Relaxed structures from a DFT study of the aqueous equilibrium [Ti(OH)2(H2O)4]⁺ ⇌ [Ti(OH)3(H2O)3] + H⁺

They can include metastable forms and fragments. Learned potentials proposed many of the starting structures.

A dissolved species (10 H, 6 O and 1 Ti atoms, charge +1, doublet), relaxed in B3LYP-D4 in a continuum of water:
17
pbc="F F F"
Ti -0.11 0.03 0.176
O 0.185 -1.837 0.201
O -0.772 0.174 2.208
O 1.96 0.368 0.922
O 0.54 -0.115 -1.98
O -0.277 1.878 -0.184
O -2.233 -0.31 -0.385
H -0.079 2.427 -0.954
H 1.154 -0.839 -2.18
H 2.382 1.184 0.606
H 0.528 -2.465 -0.449
H -2.662 0.439 -0.83
H -0.15 0.021 2.938
H 2.592 -0.344 0.734
H -2.392 -1.079 -0.957
H -1.619 -0.216 2.478
H 0.953 0.685 -2.343

A dissolved species (8 H, 5 O and 1 Ti atoms, charge +1, doublet), relaxed in B3LYP-D4 in a continuum of water:
14
pbc="F F F"
Ti 0.023 0.321 -0.181
O -2.06 0.149 -0.649
O 0.067 -1.763 -0.373
O 1.938 0.096 0.716
O -0.576 1.242 1.369
O 0.531 1.237 -1.699
H 0.484 2.189 -1.875
H -2.715 0.571 -0.068
H -0.712 -2.321 -0.532
H 0.064 1.455 2.066
H 2.212 0.597 1.502
H 0.782 -2.34 -0.061
H -2.455 -0.684 -0.954
H 2.417 -0.749 0.739

A dissolved species (10 H, 6 O and 1 Ti atoms, charge +1, doublet), relaxed in B3LYP-D4 in a continuum of water:
17
pbc="F F F"
Ti -0.01 -0.195 0.495
O 1.499 0.153 1.633
O -0.88 1.724 1.001
O -1.414 -0.35 -1.249
O 1.092 -1.904 -0.274
O 1.043 1.009 -1.101
O -1.198 -1.217 1.513
H 1.539 1.007 2.089
H -0.976 1.946 1.942
H -1.714 1.985 0.577
H -1.725 0.472 -1.662
H -1.174 -0.937 -1.985
H 1.992 -2.047 0.063
H 1.138 -2.047 -1.233
H 2.008 1.064 -1.011
H 0.875 0.779 -2.029
H -2.097 -1.443 1.232

A dissolved species (10 H, 6 O and 1 Ti atoms, charge +1, doublet), relaxed in B3LYP-D4 in a continuum of water:
17
pbc="F F F"
Ti -0.042 -0.138 -0.156
O -0.201 1.558 1.324
O 0.066 -1.753 -1.559
O 2.097 0.278 -0.605
O 0.467 -1.166 1.348
O -0.559 1.162 -1.426
O -2.172 -0.692 0.163
H 0.596 -0.95 2.281
H -0.568 -2.488 -1.51
H 0.357 1.47 2.114
H -0.753 2.107 -1.368
H -2.815 0.01 -0.025
H 2.285 1.169 -0.941
H 0.923 -2.141 -1.798
H -2.384 -1.007 1.057
H -0.005 2.438 0.964
H 2.707 0.144 0.138

A dissolved species (8 H, 5 O and 1 Ti atoms, charge +1, doublet), relaxed in B3LYP-D4 in a continuum of water:
14
pbc="F F F"
Ti -0.188 0.073 -0.309
O -1.01 -1.903 -0.255
O -0.288 -0.011 1.78
O -1.621 0.905 -1.119
O 1.207 -0.711 -1.332
O 1.034 1.788 0.002
H 1.991 -0.182 -1.545
H -0.586 -2.62 -0.755
H -1.803 1.012 -2.065
H 1.14 2.215 0.867
H -0.544 -0.801 2.285
H 0.182 0.584 2.386
H 1.851 1.95 -0.496
H -1.366 -2.3 0.557

A dissolved species (10 H, 6 O and 1 Ti atoms, charge +1, doublet), relaxed in B3LYP-D4 in a continuum of water:
17
pbc="F F F"
Ti 0.164 -0.064 -0.111
O 0.64 -1.392 1.147
O -0.535 1.381 -1.11
O -1.193 0.692 1.525
O 1.834 1.224 0.596
O -1.381 -1.42 -0.959
O 1.487 -0.762 -1.646
H 0.358 -1.589 2.049
H -1.2 2.056 -0.922
H -1.997 1.143 1.221
H -1.495 0.016 2.152
H 1.65 2.177 0.589
H 2.154 1.026 1.492
H -2.184 -0.985 -1.292
H -1.691 -2.122 -0.364
H 1.129 -1.145 -2.464
H 2.261 -0.235 -1.903

A dissolved species (10 H, 6 O and 1 Ti atoms, charge +1, doublet), relaxed in B3LYP-D4 in a continuum of water:
17
pbc="F F F"
Ti -0.351 0.398 -0.03
O -0.853 1.64 -1.333
O -1.42 0.796 1.518
O 1.197 1.655 0.832
O 1.169 -0.434 -1.455
O -1.743 -1.146 -0.645
O 0.572 -1.285 1.159
H 2.115 1.339 0.842
H 2.101 -0.194 -1.323
H 1.492 -1.526 0.964
H -0.557 1.607 -2.255
H -1.544 -1.661 -1.444
H -2.217 0.265 1.673
H 1.168 -1.388 -1.634
H 1.033 2.037 1.71
H 0.52 -1.19 2.123
H -2.684 -0.912 -0.704

A dissolved species (10 H, 6 O and 1 Ti atoms, charge +1, doublet), relaxed in B3LYP-D4 in a continuum of water:
17
pbc="F F F"
Ti -0.168 -0.016 0.098
O 0.278 -1.853 0.229
O -0.915 0.173 2.106
O 1.916 0.361 0.868
O 0.461 -0.222 -2.054
O -0.206 1.844 -0.263
O -2.214 -0.375 -0.497
H 0.411 2.403 -0.753
H 1.09 -0.939 -2.239
H 2.333 1.179 0.552
H 1.025 -2.353 -0.126
H -2.932 0.004 0.036
H -0.3 0.099 2.854
H 2.559 -0.345 0.694
H -2.463 -0.237 -1.425
H -1.723 -0.298 2.369
H 0.847 0.575 -2.452

A dissolved species (10 H, 6 O and 1 Ti atoms, charge +1, doublet), relaxed in B3LYP-D4 in a continuum of water:
17
pbc="F F F"
Ti -0.111 0.04 0.176
O 0.177 -1.828 0.199
O -0.766 0.181 2.211
O 1.956 0.385 0.923
O 0.549 -0.103 -1.978
O -0.293 1.886 -0.188
O -2.236 -0.277 -0.39
H -0.109 2.435 -0.962
H 1.178 -0.816 -2.173
H 2.392 1.182 0.579
H 0.496 -2.459 -0.46
H -2.581 0.349 -1.048
H -0.138 0.036 2.937
H 2.582 -0.341 0.77
H -2.437 -1.161 -0.74
H -1.609 -0.212 2.489
H 0.949 0.704 -2.342

A dissolved species with 12 outer waters (34 H, 18 O and 1 Ti atoms, charge +1, doublet), relaxed in B3LYP-D4 in a continuum of water:
53
pbc="F F F"
Ti -0.764 -0.32 -0.292
O -0.439 -2.166 -0.708
O -1.498 -0.654 1.615
O 1.347 -0.215 0.554
O 0.156 0.081 -2.398
O -0.824 1.628 -0.183
O -2.763 -0.445 -1.092
H -0.319 2.165 -0.82
H 0.831 -0.616 -2.607
H 1.826 0.639 0.42
H 0.026 -2.461 -1.506
H -3.49 0.085 -0.676
H -0.896 -0.464 2.374
H 1.963 -0.934 0.249
H -2.772 -0.249 -2.063
H -2.452 -0.611 1.915
H 0.632 0.948 -2.392
O -4.055 -0.567 2.301
H -4.404 0.041 1.603
H -4.222 -0.115 3.143
O 2.475 2.283 0.395
H 3.366 2.47 0.727
H 1.84 2.583 1.094
O 1.226 2.547 -2.019
H 1.829 2.565 -1.239
H 1.569 3.193 -2.653
O -2.972 3.106 0.41
H -2.847 3.423 1.317
H -2.153 2.568 0.207
O 0.892 -3.728 1.034
H 0.782 -3.376 1.93
H 0.313 -3.154 0.46
O 0.593 0.018 3.177
H 1.015 -0.504 3.876
H 1.077 -0.184 2.342
O 2.872 -2.284 -0.238
H 3.807 -2.357 0.067
H 2.342 -2.945 0.266
O 0.35 2.671 2.07
H -0.156 2.295 1.304
H 0.453 1.909 2.671
O -4.636 1.032 0.187
H -5.492 1.255 -0.206
H -4.129 1.886 0.291
O -2.252 -0.002 -3.721
H -2.487 0.872 -4.069
H -1.32 0.086 -3.409
O 1.839 -1.997 -2.748
H 2.339 -2.131 -1.906
H 2.491 -2.053 -3.462
O 5.507 -2.365 0.551
H 5.959 -3.199 0.346
H 5.626 -2.253 1.507

A dissolved species with 12 outer waters (34 H, 18 O and 1 Ti atoms, charge +1, doublet), relaxed in B3LYP-D4 in a continuum of water:
53
pbc="F F F"
Ti -0.455 0.019 -0.173
O -0.643 -1.933 -0.016
O -1.198 0.247 1.885
O 1.687 -0.338 0.61
O 0.235 -0.203 -2.258
O 0.01 1.904 -0.206
O -2.382 0.273 -0.885
H 0.613 2.3 0.46
H 0.676 -1.055 -2.498
H 2.369 0.293 0.25
H -1.07 -2.379 -0.777
H -3.059 0.907 -0.519
H -0.441 0.421 2.5
H 1.99 -1.25 0.404
H -2.671 -0.079 -1.77
H -1.608 -0.599 2.191
H 0.839 0.528 -2.518
O -1.884 3.814 -0.248
H -1.176 3.112 -0.283
H -1.875 4.23 -1.123
O 1.648 2.149 -2.323
H 0.982 2.25 -1.59
H 1.522 2.902 -2.919
O 1.774 -2.987 -0.142
H 0.812 -2.737 -0.006
H 1.938 -3.778 0.391
O 1.859 2.912 1.697
H 1.816 3.776 2.131
H 1.655 2.238 2.39
O -3.975 2.131 0.152
H -4.743 2.372 -0.389
H -3.306 2.849 -0.002
O 3.413 1.582 -0.211
H 3.032 2.19 0.459
H 2.981 1.855 -1.048
O 1.226 -2.676 -2.789
H 1.89 -2.885 -3.462
H 1.605 -2.94 -1.915
O -1.487 -3.082 -2.5
H -0.537 -3.071 -2.76
H -1.795 -3.989 -2.649
O -2.111 -2.309 2.197
H -1.627 -2.835 2.85
H -1.557 -2.338 1.369
O 2.134 -0.265 5.513
H 3.098 -0.382 5.523
H 1.783 -1.137 5.753
O 1.174 0.688 3.113
H 1.534 0.311 3.95
H 1.534 0.152 2.371
O -3.046 -0.929 -3.172
H -2.699 -0.498 -3.967
H -2.481 -1.73 -3.042

A dissolved species with 12 outer waters (34 H, 18 O and 1 Ti atoms, charge +1, doublet), relaxed in B3LYP-D4 in a continuum of water:
53
pbc="F F F"
Ti 0.359 -0.165 0.516
O 0.062 -2.108 0.245
O -0.695 -0.273 2.356
O 2.105 -0.655 1.664
O 1.567 -0.024 -1.267
O 0.658 1.762 0.739
O -1.37 0.208 -0.605
H 0.729 2.298 -0.081
H 2.035 -0.836 -1.58
H 2.46 0.119 2.157
H 0.534 -2.724 0.825
H -2.155 0.707 -0.267
H -0.502 0.4 3.061
H 2.856 -1.111 1.197
H -1.562 -0.192 -1.487
H -1.681 -0.418 2.334
H 1.146 0.372 -2.07
O -0.137 1.704 4.139
H -0.63 2.331 3.566
H 0.798 1.83 3.865
O -2.575 -2.774 0.37
H -1.61 -2.54 0.313
H -2.907 -2.666 -0.534
O 3.96 -2.078 0.348
H 3.579 -2.227 -0.547
H 4.806 -1.63 0.191
O -3.328 -0.752 2.097
H -3.515 0.05 1.565
H -3.174 -1.472 1.439
O -1.362 3.003 1.961
H -1.275 3.956 1.811
H -0.59 2.579 1.478
O -3.296 1.628 0.633
H -3.946 2.184 0.179
H -2.689 2.242 1.122
O 0.075 -3.016 -2.222
H -0.261 -3.924 -2.25
H 0.042 -2.735 -1.254
O 2.71 -2.353 -2.122
H 3.179 -2.342 -2.97
H 1.824 -2.759 -2.295
O -1.513 -0.964 -3.034
H -1.005 -1.796 -2.85
H -2.317 -1.223 -3.508
O 0.626 3.231 -1.674
H -0.151 3.81 -1.66
H 0.41 2.535 -2.332
O 0.274 1.062 -3.408
H 0.722 1.041 -4.267
H -0.433 0.374 -3.448
O 2.329 1.842 2.798
H 3.048 2.491 2.786
H 1.786 2 1.974

A dissolved species with 12 outer waters (34 H, 18 O and 1 Ti atoms, charge +1, doublet), relaxed in B3LYP-D4 in a continuum of water:
53
pbc="F F F"
Ti -0.159 0.049 0.66
O 0.414 -1.799 0.819
O -0.875 0.036 2.692
O 1.893 0.509 1.353
O 0.433 0.117 -1.416
O -0.45 2.01 0.506
O -2.141 -0.384 0.063
H -0.821 2.287 -0.346
H 0.523 -0.752 -1.898
H 2.186 1.413 1.108
H 1.362 -1.985 0.662
H -2.844 0.073 0.608
H -0.606 0.765 3.31
H 2.536 -0.13 0.96
H -2.322 -0.161 -0.88
H -0.711 -0.828 3.143
H 1.243 0.659 -1.626
O -2.18 2.999 2.255
H -2.411 3.912 2.03
H -1.515 2.699 1.565
O 2.561 1.684 -1.905
H 3.387 1.196 -1.763
H 2.487 2.289 -1.13
O -2.054 0.387 -2.59
H -2.423 1.258 -2.802
H -1.124 0.549 -2.31
O 3.248 -1.9 -2.439
H 2.292 -2.017 -2.651
H 3.518 -1.105 -2.925
O -0.196 -2.525 3.348
H -0.937 -3.15 3.359
H 0.056 -2.432 2.391
O -0.743 -3.599 -0.798
H -0.383 -2.941 -0.141
H -1.694 -3.419 -0.839
O 0.539 -2.195 -2.768
H 0.052 -2.789 -2.143
H -0.089 -1.997 -3.503
O 1.989 3.073 0.396
H 2.129 3.941 0.801
H 1.017 2.857 0.474
O -0.439 2.21 4.228
H 0.423 2.632 4.09
H -1.058 2.687 3.625
O 3.208 -1.589 0.261
H 3.288 -1.682 -0.724
H 3.983 -2.028 0.64
O -3.93 0.983 1.516
H -4.204 0.501 2.312
H -3.391 1.742 1.848
O -1.322 -1.367 -4.623
H -1.723 -0.733 -3.985
H -2.022 -2.01 -4.817

A dissolved species with 12 outer waters (34 H, 18 O and 1 Ti atoms, charge +1, doublet), relaxed in B3LYP-D4 in a continuum of water:
53
pbc="F F F"
Ti -0.204 -0.643 0.287
O -0.142 -2.497 -0.271
O -0.34 -1.278 2.315
O 2.003 -0.693 0.515
O 0.058 -0.11 -1.903
O -0.13 1.23 0.819
O -2.319 -0.467 -0.001
H 0.647 1.606 1.281
H 0.417 -0.888 -2.399
H 2.46 0.16 0.317
H 0.087 -3.224 0.324
H -2.91 -0.173 0.74
H 0.197 -0.728 2.947
H 2.452 -1.354 -0.073
H -2.559 0.071 -0.794
H -1.221 -1.456 2.741
H 0.673 0.649 -2.063
O 3.254 -2.432 -1.178
H 3.996 -1.992 -1.621
H 2.552 -2.52 -1.868
O -2.406 1.032 -2.276
H -2.943 0.856 -3.063
H -1.542 0.58 -2.423
O -3.783 0.384 2.098
H -4.693 0.699 1.992
H -3.219 1.182 2.3
O -0.83 3.088 -1.007
H -1.498 2.616 -1.541
H -0.615 2.434 -0.288
O -1.95 2.279 2.498
H -2.161 3.158 2.15
H -1.286 1.897 1.857
O 0.083 -4.329 -4.59
H 0.812 -4.729 -5.09
H -0.484 -3.926 -5.267
O 3.219 1.689 -0.136
H 4.144 1.7 -0.424
H 2.675 1.966 -0.916
O 1.465 2.212 -2.14
H 1.691 2.594 -3.001
H 0.657 2.695 -1.818
O -2.758 -1.782 3.381
H -3.256 -1.006 3.026
H -2.789 -1.687 4.345
O 2.096 2.284 2.254
H 2.048 3.23 2.459
H 2.644 2.202 1.437
O 1.235 0.225 3.902
H 1.557 0.98 3.359
H 0.782 0.63 4.657
O 0.979 -2.529 -2.674
H 0.65 -3.16 -3.354
H 0.501 -2.724 -1.822

A dissolved species with 12 outer waters (34 H, 18 O and 1 Ti atoms, charge +1, doublet), relaxed in B3LYP-D4 in a continuum of water:
53
pbc="F F F"
Ti -0.473 -0.497 0.533
O -0.039 -2.372 0.071
O -1.108 -1.191 2.539
O 1.704 -0.31 1.282
O 0.179 0.106 -1.485
O -0.708 1.312 1.02
O -2.473 -0.779 -0.132
H -0.119 1.989 1.412
H 0.853 -0.485 -1.9
H 2.166 0.509 0.961
H -0.275 -2.684 -0.826
H -3.186 -0.146 0.149
H -0.409 -0.963 3.202
H 2.232 -1.068 0.941
H -2.585 -0.941 -1.108
H -1.188 -2.176 2.549
H 0.545 1.023 -1.556
O -2.386 2.806 -0.401
H -1.752 2.207 0.094
H -2.332 2.514 -1.324
O -1.141 -3.871 1.982
H -0.464 -4.399 2.431
H -0.679 -3.45 1.203
O 2.579 -2.558 -0.025
H 2.974 -3.379 0.303
H 1.582 -2.661 0.051
O -0.121 4.518 -0.385
H 0.245 4.272 0.493
H -1.004 4.087 -0.401
O -2.652 -1.398 -2.741
H -2.499 -0.639 -3.324
H -1.844 -1.959 -2.831
O 2.862 1.969 0.431
H 2.445 2.212 -0.434
H 3.821 2.051 0.315
O -0.428 -2.999 -2.7
H 0.466 -2.612 -2.841
H -0.413 -3.875 -3.113
O 1.287 2.594 -1.68
H 0.765 3.352 -1.299
H 1.581 2.878 -2.559
O 1.976 -1.678 -2.549
H 2.679 -1.451 -3.176
H 2.416 -2.046 -1.746
O 1.011 3.349 1.895
H 1.204 3.604 2.81
H 1.834 2.944 1.537
O 1.053 -0.331 3.955
H 1.556 -0.984 4.465
H 1.475 -0.314 3.064
O -4.308 1.067 0.582
H -3.784 1.817 0.211
H -5.119 1.033 0.052
